Relaxed structures from a DFT study of an adlayer of SiF on Mo(110)

They can include metastable forms and reference structures, such as a clean host or a free molecule. Learned potentials proposed many of the starting structures, and made any amorphous part.

A slab (FMo64Si), relaxed in rev-vdW-DF2 with the first 32 atoms held:
66
Lattice="10.9074 0 0 -3.6358 10.2836 0 0 0 25" pbc="T T F"
Mo 0 0 6
Mo 2.727 0 6
Mo 5.454 0 6
Mo 8.181 0 6
Mo -0.909 2.571 6
Mo 1.818 2.571 6
Mo 4.545 2.571 6
Mo 7.272 2.571 6
Mo -1.818 5.142 6
Mo 0.909 5.142 6
Mo 3.636 5.142 6
Mo 6.363 5.142 6
Mo -2.727 7.713 6
Mo 0 7.713 6
Mo 2.727 7.713 6
Mo 5.454 7.713 6
Mo 0.909 1.285 8.226
Mo 3.636 1.285 8.226
Mo 6.363 1.285 8.226
Mo 9.089 1.285 8.226
Mo 0 3.856 8.226
Mo 2.727 3.856 8.226
Mo 5.454 3.856 8.226
Mo 8.181 3.856 8.226
Mo -0.909 6.427 8.226
Mo 1.818 6.427 8.226
Mo 4.545 6.427 8.226
Mo 7.272 6.427 8.226
Mo -1.818 8.998 8.226
Mo 0.909 8.998 8.226
Mo 3.636 8.998 8.226
Mo 6.363 8.998 8.226
Mo 2.746 0.027 10.427
Mo 6.344 5.115 10.427
Mo 0.002 0.003 10.469
Mo -0.909 2.571 10.458
Mo 1.813 2.579 10.465
Mo 4.545 2.571 10.46
Mo 7.277 2.563 10.465
Mo 3.627 5.144 10.465
Mo 9.088 5.138 10.469
Mo 0.895 5.152 10.475
Mo -2.727 7.713 10.454
Mo 0.003 7.716 10.469
Mo 2.727 7.713 10.458
Mo 5.451 7.71 10.469
Mo 1.827 10.281 10.465
Mo 4.559 10.274 10.475
Mo 0.887 1.305 12.607
Mo 3.637 1.287 12.588
Mo 6.352 1.293 12.601
Mo 9.102 1.272 12.606
Mo 2.737 3.849 12.601
Mo 8.203 3.837 12.606
Mo -0.012 3.87 12.606
Mo 5.453 3.855 12.588
Mo 1.801 6.435 12.606
Mo 4.52 6.441 12.607
Mo 7.229 6.366 12.591
Mo 0.935 8.984 12.606
Mo 3.653 8.991 12.606
Mo -1.775 9.059 12.59
Mo -0.932 6.444 12.688
Mo 6.386 8.981 12.689
Si -2.726 7.713 14.401
F -2.724 7.714 16.016

A slab (F4Mo64Si4), relaxed in rev-vdW-DF2 with the first 32 atoms held:
72
Lattice="10.9074 0 0 -3.6358 10.2836 0 0 0 25" pbc="T T F"
Mo 0 0 6
Mo 2.727 0 6
Mo 5.454 0 6
Mo 8.181 0 6
Mo -0.909 2.571 6
Mo 1.818 2.571 6
Mo 4.545 2.571 6
Mo 7.272 2.571 6
Mo -1.818 5.142 6
Mo 0.909 5.142 6
Mo 3.636 5.142 6
Mo 6.363 5.142 6
Mo -2.727 7.713 6
Mo 0 7.713 6
Mo 2.727 7.713 6
Mo 5.454 7.713 6
Mo 0.909 1.285 8.226
Mo 3.636 1.285 8.226
Mo 6.363 1.285 8.226
Mo 9.089 1.285 8.226
Mo 0 3.856 8.226
Mo 2.727 3.856 8.226
Mo 5.454 3.856 8.226
Mo 8.181 3.856 8.226
Mo -0.909 6.427 8.226
Mo 1.818 6.427 8.226
Mo 4.545 6.427 8.226
Mo 7.272 6.427 8.226
Mo -1.818 8.998 8.226
Mo 0.909 8.998 8.226
Mo 3.636 8.998 8.226
Mo 6.363 8.998 8.226
Mo 2.728 0.031 10.446
Mo 4.543 2.54 10.446
Mo 1.832 2.604 10.42
Mo 6.359 5.111 10.431
Mo -1.816 5.17 10.443
Mo -2.723 7.743 10.431
Mo 5.452 7.685 10.443
Mo 1.804 10.251 10.42
Mo 10.894 0.015 10.473
Mo 7.285 2.555 10.473
Mo 9.99 2.587 10.476
Mo 3.647 5.138 10.491
Mo 0.901 5.155 10.47
Mo -0.011 7.717 10.491
Mo 2.735 7.699 10.47
Mo 4.553 10.268 10.476
Mo 6.335 1.22 12.585
Mo 3.636 1.285 12.604
Mo 0.937 1.35 12.585
Mo -0.023 3.892 12.619
Mo 2.718 3.855 12.595
Mo 1.818 6.427 12.627
Mo 7.272 6.427 12.609
Mo 0.918 9 12.595
Mo 3.659 8.962 12.619
Mo 5.432 3.779 12.673
Mo 8.243 3.88 12.666
Mo 4.518 6.391 12.676
Mo -0.882 6.463 12.676
Mo 6.301 8.975 12.666
Mo -1.796 9.075 12.673
Mo 9.089 1.285 12.81
Si 0.013 0.117 14.471
Si 7.259 2.454 14.471
Si 6.402 5.159 14.471
Si 8.141 7.695 14.471
F 0.056 0.179 16.079
F 7.215 2.393 16.079
F 6.352 5.265 16.072
F 8.191 7.589 16.072

A slab (F4Mo64Si4), relaxed in rev-vdW-DF2 with the first 32 atoms held:
72
Lattice="10.9074 0 0 -3.6358 10.2836 0 0 0 25" pbc="T T F"
Mo 0 0 6
Mo 2.727 0 6
Mo 5.454 0 6
Mo 8.181 0 6
Mo -0.909 2.571 6
Mo 1.818 2.571 6
Mo 4.545 2.571 6
Mo 7.272 2.571 6
Mo -1.818 5.142 6
Mo 0.909 5.142 6
Mo 3.636 5.142 6
Mo 6.363 5.142 6
Mo -2.727 7.713 6
Mo 0 7.713 6
Mo 2.727 7.713 6
Mo 5.454 7.713 6
Mo 0.909 1.285 8.226
Mo 3.636 1.285 8.226
Mo 6.363 1.285 8.226
Mo 9.089 1.285 8.226
Mo 0 3.856 8.226
Mo 2.727 3.856 8.226
Mo 5.454 3.856 8.226
Mo 8.181 3.856 8.226
Mo -0.909 6.427 8.226
Mo 1.818 6.427 8.226
Mo 4.545 6.427 8.226
Mo 7.272 6.427 8.226
Mo -1.818 8.998 8.226
Mo 0.909 8.998 8.226
Mo 3.636 8.998 8.226
Mo 6.363 8.998 8.226
Mo 5.454 0 10.399
Mo 1.818 2.571 10.399
Mo -1.818 5.142 10.399
Mo 5.454 7.713 10.399
Mo 0 0 10.482
Mo 2.729 0.004 10.468
Mo -0.906 2.574 10.468
Mo 4.543 2.567 10.468
Mo 7.272 2.571 10.482
Mo 0.907 5.138 10.467
Mo 3.636 5.142 10.482
Mo 6.365 5.145 10.467
Mo 0 7.713 10.482
Mo 2.729 7.716 10.467
Mo 8.178 7.709 10.467
Mo 4.542 10.28 10.468
Mo 6.337 1.247 12.587
Mo 0.936 1.324 12.586
Mo 3.636 1.285 12.613
Mo 2.699 3.818 12.587
Mo 0.001 3.855 12.613
Mo 8.207 3.894 12.587
Mo -0.937 6.389 12.586
Mo 7.271 6.427 12.613
Mo 4.572 6.465 12.586
Mo 0.937 9.037 12.585
Mo 3.635 8.999 12.614
Mo 6.336 8.96 12.586
Mo 9.088 1.286 12.817
Mo 5.456 3.855 12.816
Mo 1.82 6.426 12.816
Mo -1.819 8.999 12.816
Si 10.906 0 14.447
Si 7.27 2.572 14.448
Si 3.638 5.141 14.447
Si 0.001 7.712 14.446
F 10.903 0.002 16.054
F 7.265 2.575 16.055
F 3.634 5.144 16.054
F -0.004 7.717 16.053

A slab (F4Mo64Si4), relaxed in rev-vdW-DF2 with the first 32 atoms held:
72
Lattice="10.9074 0 0 -3.6358 10.2836 0 0 0 25" pbc="T T F"
Mo 0 0 6
Mo 2.727 0 6
Mo 5.454 0 6
Mo 8.181 0 6
Mo -0.909 2.571 6
Mo 1.818 2.571 6
Mo 4.545 2.571 6
Mo 7.272 2.571 6
Mo -1.818 5.142 6
Mo 0.909 5.142 6
Mo 3.636 5.142 6
Mo 6.363 5.142 6
Mo -2.727 7.713 6
Mo 0 7.713 6
Mo 2.727 7.713 6
Mo 5.454 7.713 6
Mo 0.909 1.285 8.226
Mo 3.636 1.285 8.226
Mo 6.363 1.285 8.226
Mo 9.089 1.285 8.226
Mo 0 3.856 8.226
Mo 2.727 3.856 8.226
Mo 5.454 3.856 8.226
Mo 8.181 3.856 8.226
Mo -0.909 6.427 8.226
Mo 1.818 6.427 8.226
Mo 4.545 6.427 8.226
Mo 7.272 6.427 8.226
Mo -1.818 8.998 8.226
Mo 0.909 8.998 8.226
Mo 3.636 8.998 8.226
Mo 6.363 8.998 8.226
Mo 7.296 2.595 10.423
Mo 3.642 5.183 10.438
Mo -0.016 7.696 10.44
Mo 8.17 7.66 10.428
Mo 2.725 7.764 10.437
Mo 7.265 10.245 10.439
Mo 5.434 0.023 10.474
Mo 8.176 0.009 10.467
Mo -0.895 2.529 10.458
Mo 1.827 2.56 10.491
Mo 4.54 2.604 10.467
Mo -1.79 5.118 10.485
Mo 0.918 5.136 10.459
Mo 6.364 5.143 10.461
Mo 5.437 7.725 10.48
Mo -0.914 10.279 10.461
Mo 9.084 1.262 12.612
Mo 6.384 1.353 12.6
Mo 8.166 3.841 12.605
Mo 5.47 3.887 12.604
Mo 4.543 6.439 12.605
Mo 7.297 6.417 12.579
Mo 1.858 6.473 12.587
Mo -1.857 8.909 12.569
Mo 6.319 9.018 12.606
Mo 0.889 1.192 12.687
Mo -0.029 3.761 12.703
Mo 2.782 3.952 12.69
Mo -0.891 6.361 12.689
Mo 0.847 8.967 12.672
Mo 3.603 9.016 12.688
Mo 3.689 1.397 12.785
Si 5.536 0.047 14.468
Si 1.771 2.604 14.496
Si 0.913 5.248 14.464
Si -0.947 10.065 14.467
F 5.633 0.047 16.073
F 1.786 2.561 16.104
F 0.895 5.396 16.065
F -1.002 10.013 16.07

A slab (F4Mo64Si4), relaxed in rev-vdW-DF2 with the first 32 atoms held:
72
Lattice="10.9074 0 0 -3.6358 10.2836 0 0 0 25" pbc="T T F"
Mo 0 0 6
Mo 2.727 0 6
Mo 5.454 0 6
Mo 8.181 0 6
Mo -0.909 2.571 6
Mo 1.818 2.571 6
Mo 4.545 2.571 6
Mo 7.272 2.571 6
Mo -1.818 5.142 6
Mo 0.909 5.142 6
Mo 3.636 5.142 6
Mo 6.363 5.142 6
Mo -2.727 7.713 6
Mo 0 7.713 6
Mo 2.727 7.713 6
Mo 5.454 7.713 6
Mo 0.909 1.285 8.226
Mo 3.636 1.285 8.226
Mo 6.363 1.285 8.226
Mo 9.089 1.285 8.226
Mo 0 3.856 8.226
Mo 2.727 3.856 8.226
Mo 5.454 3.856 8.226
Mo 8.181 3.856 8.226
Mo -0.909 6.427 8.226
Mo 1.818 6.427 8.226
Mo 4.545 6.427 8.226
Mo 7.272 6.427 8.226
Mo -1.818 8.998 8.226
Mo 0.909 8.998 8.226
Mo 3.636 8.998 8.226
Mo 6.363 8.998 8.226
Mo 5.44 0.06 10.45
Mo 3.622 5.202 10.45
Mo 2.727 0 10.466
Mo 8.18 0 10.461
Mo 10.013 2.511 10.45
Mo 1.818 2.571 10.466
Mo 4.531 2.63 10.45
Mo 7.272 2.571 10.461
Mo 0.909 5.142 10.466
Mo 6.362 5.142 10.461
Mo 9.104 5.082 10.451
Mo 0 7.713 10.466
Mo 5.454 7.713 10.461
Mo 8.195 7.653 10.45
Mo 2.713 7.772 10.45
Mo 7.286 10.224 10.451
Mo 6.387 1.299 12.602
Mo 9.065 1.273 12.602
Mo 8.156 3.844 12.602
Mo 5.478 3.869 12.602
Mo 4.569 6.441 12.602
Mo 7.247 6.415 12.602
Mo 3.66 9.011 12.602
Mo 6.338 8.986 12.602
Mo 0.874 1.169 12.68
Mo 3.671 1.402 12.68
Mo -0.036 3.74 12.68
Mo 2.763 3.973 12.679
Mo -0.944 6.311 12.681
Mo 1.854 6.544 12.68
Mo -1.854 8.882 12.68
Mo 0.945 9.115 12.679
Si 1.817 2.572 14.475
Si 0.913 5.14 14.475
Si -0.001 7.714 14.475
Si -0.906 10.282 14.475
F 2.73 0 16.082
F 1.819 2.571 16.083
F 0.914 5.142 16.082
F 0.001 7.713 16.082

A slab (F6Mo64Si6), relaxed in rev-vdW-DF2 with the first 32 atoms held:
76
Lattice="10.9074 0 0 -3.6358 10.2836 0 0 0 25" pbc="T T F"
Mo 0 0 6
Mo 2.727 0 6
Mo 5.454 0 6
Mo 8.181 0 6
Mo -0.909 2.571 6
Mo 1.818 2.571 6
Mo 4.545 2.571 6
Mo 7.272 2.571 6
Mo -1.818 5.142 6
Mo 0.909 5.142 6
Mo 3.636 5.142 6
Mo 6.363 5.142 6
Mo -2.727 7.713 6
Mo 0 7.713 6
Mo 2.727 7.713 6
Mo 5.454 7.713 6
Mo 0.909 1.285 8.226
Mo 3.636 1.285 8.226
Mo 6.363 1.285 8.226
Mo 9.089 1.285 8.226
Mo 0 3.856 8.226
Mo 2.727 3.856 8.226
Mo 5.454 3.856 8.226
Mo 8.181 3.856 8.226
Mo -0.909 6.427 8.226
Mo 1.818 6.427 8.226
Mo 4.545 6.427 8.226
Mo 7.272 6.427 8.226
Mo -1.818 8.998 8.226
Mo 0.909 8.998 8.226
Mo 3.636 8.998 8.226
Mo 6.363 8.998 8.226
Mo 1.816 2.602 10.429
Mo 6.365 5.111 10.429
Mo -2.706 7.726 10.446
Mo 2.753 7.732 10.428
Mo 1.792 10.265 10.428
Mo 7.25 10.27 10.446
Mo 2.719 0.034 10.454
Mo 4.521 2.551 10.472
Mo 7.277 2.554 10.467
Mo 9.987 2.556 10.451
Mo -1.807 5.157 10.451
Mo 0.904 5.159 10.467
Mo 3.659 5.162 10.472
Mo -0.006 7.723 10.482
Mo 5.462 7.679 10.454
Mo 4.55 10.273 10.482
Mo 6.325 1.242 12.598
Mo 0.897 1.301 12.616
Mo 7.284 6.412 12.616
Mo 1.855 6.471 12.598
Mo 0.883 9.024 12.6
Mo 3.661 8.973 12.6
Mo 3.638 1.315 12.66
Mo 5.432 3.792 12.686
Mo -0.047 3.857 12.663
Mo 2.748 3.921 12.686
Mo 8.228 3.857 12.664
Mo 4.543 6.398 12.66
Mo -1.779 9.021 12.662
Mo 6.323 8.976 12.662
Mo 9.041 1.263 12.778
Mo -0.861 6.45 12.777
Si -0.004 0.067 14.497
Si 7.261 2.451 14.494
Si 1.716 2.582 14.488
Si 6.463 5.132 14.487
Si 0.919 5.262 14.494
Si 8.182 7.647 14.497
F -0.003 0.139 16.1
F 7.243 2.364 16.099
F 1.804 2.469 16.084
F 6.377 5.244 16.084
F 0.939 5.349 16.099
F 8.181 7.576 16.1

A slab (F6Mo64Si6), relaxed in rev-vdW-DF2 with the first 32 atoms held:
76
Lattice="10.9074 0 0 -3.6358 10.2836 0 0 0 25" pbc="T T F"
Mo 0 0 6
Mo 2.727 0 6
Mo 5.454 0 6
Mo 8.181 0 6
Mo -0.909 2.571 6
Mo 1.818 2.571 6
Mo 4.545 2.571 6
Mo 7.272 2.571 6
Mo -1.818 5.142 6
Mo 0.909 5.142 6
Mo 3.636 5.142 6
Mo 6.363 5.142 6
Mo -2.727 7.713 6
Mo 0 7.713 6
Mo 2.727 7.713 6
Mo 5.454 7.713 6
Mo 0.909 1.285 8.226
Mo 3.636 1.285 8.226
Mo 6.363 1.285 8.226
Mo 9.089 1.285 8.226
Mo 0 3.856 8.226
Mo 2.727 3.856 8.226
Mo 5.454 3.856 8.226
Mo 8.181 3.856 8.226
Mo -0.909 6.427 8.226
Mo 1.818 6.427 8.226
Mo 4.545 6.427 8.226
Mo 7.272 6.427 8.226
Mo -1.818 8.998 8.226
Mo 0.909 8.998 8.226
Mo 3.636 8.998 8.226
Mo 6.363 8.998 8.226
Mo 2.727 0 10.441
Mo 8.181 0 10.441
Mo 0.909 5.142 10.396
Mo 6.363 5.142 10.396
Mo 0 0 10.469
Mo 5.454 0 10.469
Mo -0.901 2.566 10.458
Mo 1.844 2.583 10.458
Mo 4.552 2.566 10.457
Mo 7.298 2.583 10.458
Mo -1.818 5.142 10.476
Mo 3.636 5.142 10.476
Mo -0.026 7.701 10.458
Mo 2.719 7.718 10.458
Mo 5.428 7.701 10.458
Mo 8.173 7.718 10.458
Mo 0.047 3.909 12.574
Mo 5.5 3.909 12.574
Mo 1.771 6.375 12.574
Mo 7.226 6.374 12.574
Mo 3.635 1.223 12.69
Mo 9.089 1.223 12.69
Mo 0.94 1.348 12.68
Mo 6.394 1.348 12.679
Mo 2.773 3.825 12.685
Mo 8.226 3.825 12.685
Mo -0.954 6.458 12.685
Mo 4.499 6.458 12.685
Mo 0.878 8.936 12.68
Mo 6.332 8.936 12.679
Mo -1.817 9.061 12.69
Mo 3.637 9.061 12.69
Si 5.455 0 14.509
Si 10.905 0.001 14.509
Si -0.877 2.708 14.46
Si 4.579 2.706 14.46
Si 2.696 7.575 14.46
Si 8.148 7.577 14.46
F 5.456 0.001 16.113
F 10.901 0 16.113
F -0.912 2.813 16.061
F 4.547 2.812 16.061
F 2.732 7.471 16.061
F 8.183 7.473 16.061

A slab (F6Mo64Si6), relaxed in rev-vdW-DF2 with the first 32 atoms held:
76
Lattice="10.9074 0 0 -3.6358 10.2836 0 0 0 25" pbc="T T F"
Mo 0 0 6
Mo 2.727 0 6
Mo 5.454 0 6
Mo 8.181 0 6
Mo -0.909 2.571 6
Mo 1.818 2.571 6
Mo 4.545 2.571 6
Mo 7.272 2.571 6
Mo -1.818 5.142 6
Mo 0.909 5.142 6
Mo 3.636 5.142 6
Mo 6.363 5.142 6
Mo -2.727 7.713 6
Mo 0 7.713 6
Mo 2.727 7.713 6
Mo 5.454 7.713 6
Mo 0.909 1.285 8.226
Mo 3.636 1.285 8.226
Mo 6.363 1.285 8.226
Mo 9.089 1.285 8.226
Mo 0 3.856 8.226
Mo 2.727 3.856 8.226
Mo 5.454 3.856 8.226
Mo 8.181 3.856 8.226
Mo -0.909 6.427 8.226
Mo 1.818 6.427 8.226
Mo 4.545 6.427 8.226
Mo 7.272 6.427 8.226
Mo -1.818 8.998 8.226
Mo 0.909 8.998 8.226
Mo 3.636 8.998 8.226
Mo 6.363 8.998 8.226
Mo 0.005 0.028 10.433
Mo 1.827 2.589 10.448
Mo 7.267 2.555 10.441
Mo 0.9 5.111 10.442
Mo -1.813 5.17 10.433
Mo 0.009 7.731 10.448
Mo 5.45 7.698 10.441
Mo -0.918 10.253 10.443
Mo 8.192 0.017 10.46
Mo 4.546 2.562 10.459
Mo 9.991 2.586 10.476
Mo 3.63 5.115 10.464
Mo 6.374 5.16 10.459
Mo 2.728 7.704 10.459
Mo 8.173 7.727 10.476
Mo 1.812 10.257 10.464
Mo 3.634 1.23 12.595
Mo 0.903 1.339 12.602
Mo 8.173 3.873 12.632
Mo 1.817 6.372 12.594
Mo -0.914 6.481 12.601
Mo 6.355 9.015 12.632
Mo 6.342 1.23 12.687
Mo 9.076 1.304 12.74
Mo 2.747 3.836 12.682
Mo 0.019 3.87 12.66
Mo 5.473 3.888 12.665
Mo 4.524 6.371 12.688
Mo 7.259 6.445 12.739
Mo -1.799 9.012 12.661
Mo 0.929 8.978 12.683
Mo 3.655 9.029 12.665
Si 10.858 0.078 14.462
Si 4.529 2.471 14.48
Si 7.326 2.609 14.506
Si 9.04 5.221 14.462
Si 2.713 7.611 14.48
Si 5.511 7.75 14.507
F 0.007 0.028 16.064
F 4.391 2.475 16.08
F 7.412 2.622 16.108
F -1.812 5.171 16.064
F 2.576 7.615 16.08
F 5.596 7.763 16.108

A slab (F6Mo64Si6), relaxed in rev-vdW-DF2 with the first 32 atoms held:
76
Lattice="10.9074 0 0 -3.6358 10.2836 0 0 0 25" pbc="T T F"
Mo 0 0 6
Mo 2.727 0 6
Mo 5.454 0 6
Mo 8.181 0 6
Mo -0.909 2.571 6
Mo 1.818 2.571 6
Mo 4.545 2.571 6
Mo 7.272 2.571 6
Mo -1.818 5.142 6
Mo 0.909 5.142 6
Mo 3.636 5.142 6
Mo 6.363 5.142 6
Mo -2.727 7.713 6
Mo 0 7.713 6
Mo 2.727 7.713 6
Mo 5.454 7.713 6
Mo 0.909 1.285 8.226
Mo 3.636 1.285 8.226
Mo 6.363 1.285 8.226
Mo 9.089 1.285 8.226
Mo 0 3.856 8.226
Mo 2.727 3.856 8.226
Mo 5.454 3.856 8.226
Mo 8.181 3.856 8.226
Mo -0.909 6.427 8.226
Mo 1.818 6.427 8.226
Mo 4.545 6.427 8.226
Mo 7.272 6.427 8.226
Mo -1.818 8.998 8.226
Mo 0.909 8.998 8.226
Mo 3.636 8.998 8.226
Mo 6.363 8.998 8.226
Mo 0.005 0.026 10.439
Mo 7.258 2.578 10.428
Mo 3.637 5.124 10.432
Mo 0.01 7.703 10.387
Mo 5.467 7.738 10.447
Mo -0.929 10.264 10.449
Mo 4.518 10.275 10.441
Mo 1.812 2.549 10.484
Mo -0.911 2.576 10.459
Mo 4.54 2.561 10.469
Mo 0.936 5.147 10.464
Mo 9.087 5.145 10.47
Mo 6.374 5.164 10.452
Mo -2.724 7.72 10.473
Mo 2.735 7.697 10.47
Mo 1.82 10.277 10.472
Mo 9.056 1.264 12.594
Mo 5.49 3.884 12.648
Mo 4.56 6.429 12.625
Mo -0.871 6.465 12.583
Mo 0.88 8.922 12.568
Mo -1.858 8.999 12.605
Mo 6.39 9.033 12.608
Mo 3.597 1.21 12.686
Mo 0.875 1.303 12.68
Mo 6.372 1.341 12.696
Mo 2.713 3.792 12.703
Mo 8.152 3.822 12.677
Mo 0.021 3.93 12.699
Mo 1.833 6.401 12.656
Mo 7.31 6.437 12.776
Mo 3.649 9.046 12.761
Si 9.922 2.533 14.476
Si 4.53 2.57 14.505
Si 3.677 5.208 14.499
Si -1.819 5.269 14.482
Si 5.472 7.738 14.471
Si 1.869 10.074 14.467
F 9.961 2.424 16.076
F 4.55 2.53 16.111
F -1.788 5.325 16.086
F 3.593 5.346 16.093
F 5.459 7.743 16.075
F 1.832 10.014 16.07

A slab (F8Mo64Si8), relaxed in rev-vdW-DF2 with the first 32 atoms held:
80
Lattice="10.9074 0 0 -3.6358 10.2836 0 0 0 25" pbc="T T F"
Mo 0 0 6
Mo 2.727 0 6
Mo 5.454 0 6
Mo 8.181 0 6
Mo -0.909 2.571 6
Mo 1.818 2.571 6
Mo 4.545 2.571 6
Mo 7.272 2.571 6
Mo -1.818 5.142 6
Mo 0.909 5.142 6
Mo 3.636 5.142 6
Mo 6.363 5.142 6
Mo -2.727 7.713 6
Mo 0 7.713 6
Mo 2.727 7.713 6
Mo 5.454 7.713 6
Mo 0.909 1.285 8.226
Mo 3.636 1.285 8.226
Mo 6.363 1.285 8.226
Mo 9.089 1.285 8.226
Mo 0 3.856 8.226
Mo 2.727 3.856 8.226
Mo 5.454 3.856 8.226
Mo 8.181 3.856 8.226
Mo -0.909 6.427 8.226
Mo 1.818 6.427 8.226
Mo 4.545 6.427 8.226
Mo 7.272 6.427 8.226
Mo -1.818 8.998 8.226
Mo 0.909 8.998 8.226
Mo 3.636 8.998 8.226
Mo 6.363 8.998 8.226
Mo 1.832 2.584 10.437
Mo 7.286 2.584 10.437
Mo 0.894 5.128 10.437
Mo 6.348 5.128 10.437
Mo -2.712 7.726 10.437
Mo 2.741 7.726 10.437
Mo 1.803 10.271 10.437
Mo 7.257 10.271 10.437
Mo 2.735 0.021 10.468
Mo 8.189 0.021 10.468
Mo 4.537 2.55 10.468
Mo 9.991 2.55 10.468
Mo -1.81 5.163 10.469
Mo 3.644 5.163 10.469
Mo -0.008 7.691 10.469
Mo 5.446 7.691 10.469
Mo 0.909 1.285 12.623
Mo 6.363 1.285 12.623
Mo 1.818 6.427 12.624
Mo 7.272 6.427 12.624
Mo 3.636 1.285 12.73
Mo 9.09 1.285 12.73
Mo -0.04 3.853 12.664
Mo 2.767 3.859 12.663
Mo 5.414 3.853 12.664
Mo 8.22 3.859 12.663
Mo -0.909 6.427 12.73
Mo 4.545 6.427 12.73
Mo -1.778 9.001 12.664
Mo 0.869 8.996 12.663
Mo 3.676 9.001 12.664
Mo 6.323 8.996 12.663
Si 0.047 0.035 14.509
Si 5.5 0.035 14.509
Si 1.771 2.536 14.509
Si 7.225 2.536 14.509
Si 0.963 5.172 14.508
Si 6.416 5.172 14.508
Si 2.674 7.683 14.508
Si 8.128 7.683 14.508
F -0.006 0.146 16.108
F 5.447 0.146 16.108
F 1.825 2.424 16.108
F 7.278 2.425 16.108
F 0.909 5.283 16.107
F 6.362 5.284 16.107
F 2.728 7.571 16.107
F 8.182 7.571 16.107

A slab (F8Mo64Si8), relaxed in rev-vdW-DF2 with the first 32 atoms held:
80
Lattice="10.9074 0 0 -3.6358 10.2836 0 0 0 25" pbc="T T F"
Mo 0 0 6
Mo 2.727 0 6
Mo 5.454 0 6
Mo 8.181 0 6
Mo -0.909 2.571 6
Mo 1.818 2.571 6
Mo 4.545 2.571 6
Mo 7.272 2.571 6
Mo -1.818 5.142 6
Mo 0.909 5.142 6
Mo 3.636 5.142 6
Mo 6.363 5.142 6
Mo -2.727 7.713 6
Mo 0 7.713 6
Mo 2.727 7.713 6
Mo 5.454 7.713 6
Mo 0.909 1.285 8.226
Mo 3.636 1.285 8.226
Mo 6.363 1.285 8.226
Mo 9.089 1.285 8.226
Mo 0 3.856 8.226
Mo 2.727 3.856 8.226
Mo 5.454 3.856 8.226
Mo 8.181 3.856 8.226
Mo -0.909 6.427 8.226
Mo 1.818 6.427 8.226
Mo 4.545 6.427 8.226
Mo 7.272 6.427 8.226
Mo -1.818 8.998 8.226
Mo 0.909 8.998 8.226
Mo 3.636 8.998 8.226
Mo 6.363 8.998 8.226
Mo 0.007 0.011 10.445
Mo 5.462 0.011 10.446
Mo 1.819 2.572 10.448
Mo 7.273 2.573 10.448
Mo 0.918 5.149 10.448
Mo 3.624 5.13 10.444
Mo 6.372 5.149 10.448
Mo 9.078 5.13 10.444
Mo 0.002 7.708 10.41
Mo 5.456 7.709 10.41
Mo -0.908 2.573 10.469
Mo 4.546 2.573 10.469
Mo -2.721 7.723 10.474
Mo 2.733 7.723 10.473
Mo -0.924 10.266 10.47
Mo 4.53 10.265 10.47
Mo -0.905 6.458 12.63
Mo 4.549 6.458 12.63
Mo 0.897 8.981 12.633
Mo 6.351 8.981 12.632
Mo 0.928 1.328 12.699
Mo 3.606 1.256 12.665
Mo 6.381 1.328 12.699
Mo 9.059 1.257 12.664
Mo 2.725 3.809 12.709
Mo 8.178 3.81 12.709
Mo 0.027 3.886 12.651
Mo 5.481 3.886 12.651
Mo 1.831 6.372 12.695
Mo 7.285 6.373 12.695
Mo -1.837 9.035 12.701
Mo 3.617 9.035 12.7
Si 4.526 2.586 14.511
Si 9.979 2.586 14.51
Si 3.453 5.394 14.515
Si 8.906 5.395 14.516
Si 0.233 7.546 14.494
Si 5.684 7.548 14.493
Si 1.753 10.225 14.509
Si 7.205 10.226 14.509
F -0.91 2.656 16.115
F 4.548 2.656 16.115
F 3.467 5.442 16.115
F 8.918 5.442 16.116
F 0.219 7.556 16.095
F 5.668 7.56 16.094
F 1.813 10.104 16.107
F 7.261 10.106 16.106

A slab (F8Mo64Si8), relaxed in rev-vdW-DF2 with the first 32 atoms held:
80
Lattice="10.9074 0 0 -3.6358 10.2836 0 0 0 25" pbc="T T F"
Mo 0 0 6
Mo 2.727 0 6
Mo 5.454 0 6
Mo 8.181 0 6
Mo -0.909 2.571 6
Mo 1.818 2.571 6
Mo 4.545 2.571 6
Mo 7.272 2.571 6
Mo -1.818 5.142 6
Mo 0.909 5.142 6
Mo 3.636 5.142 6
Mo 6.363 5.142 6
Mo -2.727 7.713 6
Mo 0 7.713 6
Mo 2.727 7.713 6
Mo 5.454 7.713 6
Mo 0.909 1.285 8.226
Mo 3.636 1.285 8.226
Mo 6.363 1.285 8.226
Mo 9.089 1.285 8.226
Mo 0 3.856 8.226
Mo 2.727 3.856 8.226
Mo 5.454 3.856 8.226
Mo 8.181 3.856 8.226
Mo -0.909 6.427 8.226
Mo 1.818 6.427 8.226
Mo 4.545 6.427 8.226
Mo 7.272 6.427 8.226
Mo -1.818 8.998 8.226
Mo 0.909 8.998 8.226
Mo 3.636 8.998 8.226
Mo 6.363 8.998 8.226
Mo 2.726 0.001 10.427
Mo 8.18 0.001 10.427
Mo -0.908 2.57 10.427
Mo 4.546 2.57 10.427
Mo 0.908 5.143 10.427
Mo 6.362 5.143 10.427
Mo -2.726 7.712 10.427
Mo 2.728 7.712 10.427
Mo 1.825 2.581 10.478
Mo 7.279 2.581 10.478
Mo 3.629 5.132 10.478
Mo 9.082 5.132 10.478
Mo 0.007 7.723 10.478
Mo 5.461 7.723 10.478
Mo 1.811 10.274 10.478
Mo 7.265 10.274 10.478
Mo 0.909 1.285 12.7
Mo 3.636 1.285 12.661
Mo 6.363 1.285 12.7
Mo 9.09 1.285 12.661
Mo 0 3.856 12.661
Mo 2.727 3.856 12.687
Mo 5.454 3.856 12.661
Mo 8.181 3.856 12.687
Mo -0.909 6.427 12.7
Mo 1.818 6.427 12.661
Mo 4.545 6.427 12.7
Mo 7.272 6.427 12.661
Mo -1.818 8.998 12.661
Mo 0.909 8.998 12.687
Mo 3.636 8.998 12.661
Mo 6.363 8.998 12.687
Si 2.492 0.166 14.51
Si 7.944 0.167 14.51
Si -0.672 2.403 14.51
Si 4.782 2.403 14.51
Si 0.672 5.309 14.51
Si 6.126 5.309 14.51
Si -2.49 7.545 14.51
Si 2.964 7.545 14.51
F 2.528 0.14 16.111
F 7.981 0.141 16.111
F -0.71 2.43 16.111
F 4.744 2.43 16.111
F 0.709 5.283 16.111
F 6.164 5.283 16.111
F -2.528 7.572 16.111
F 2.926 7.572 16.111
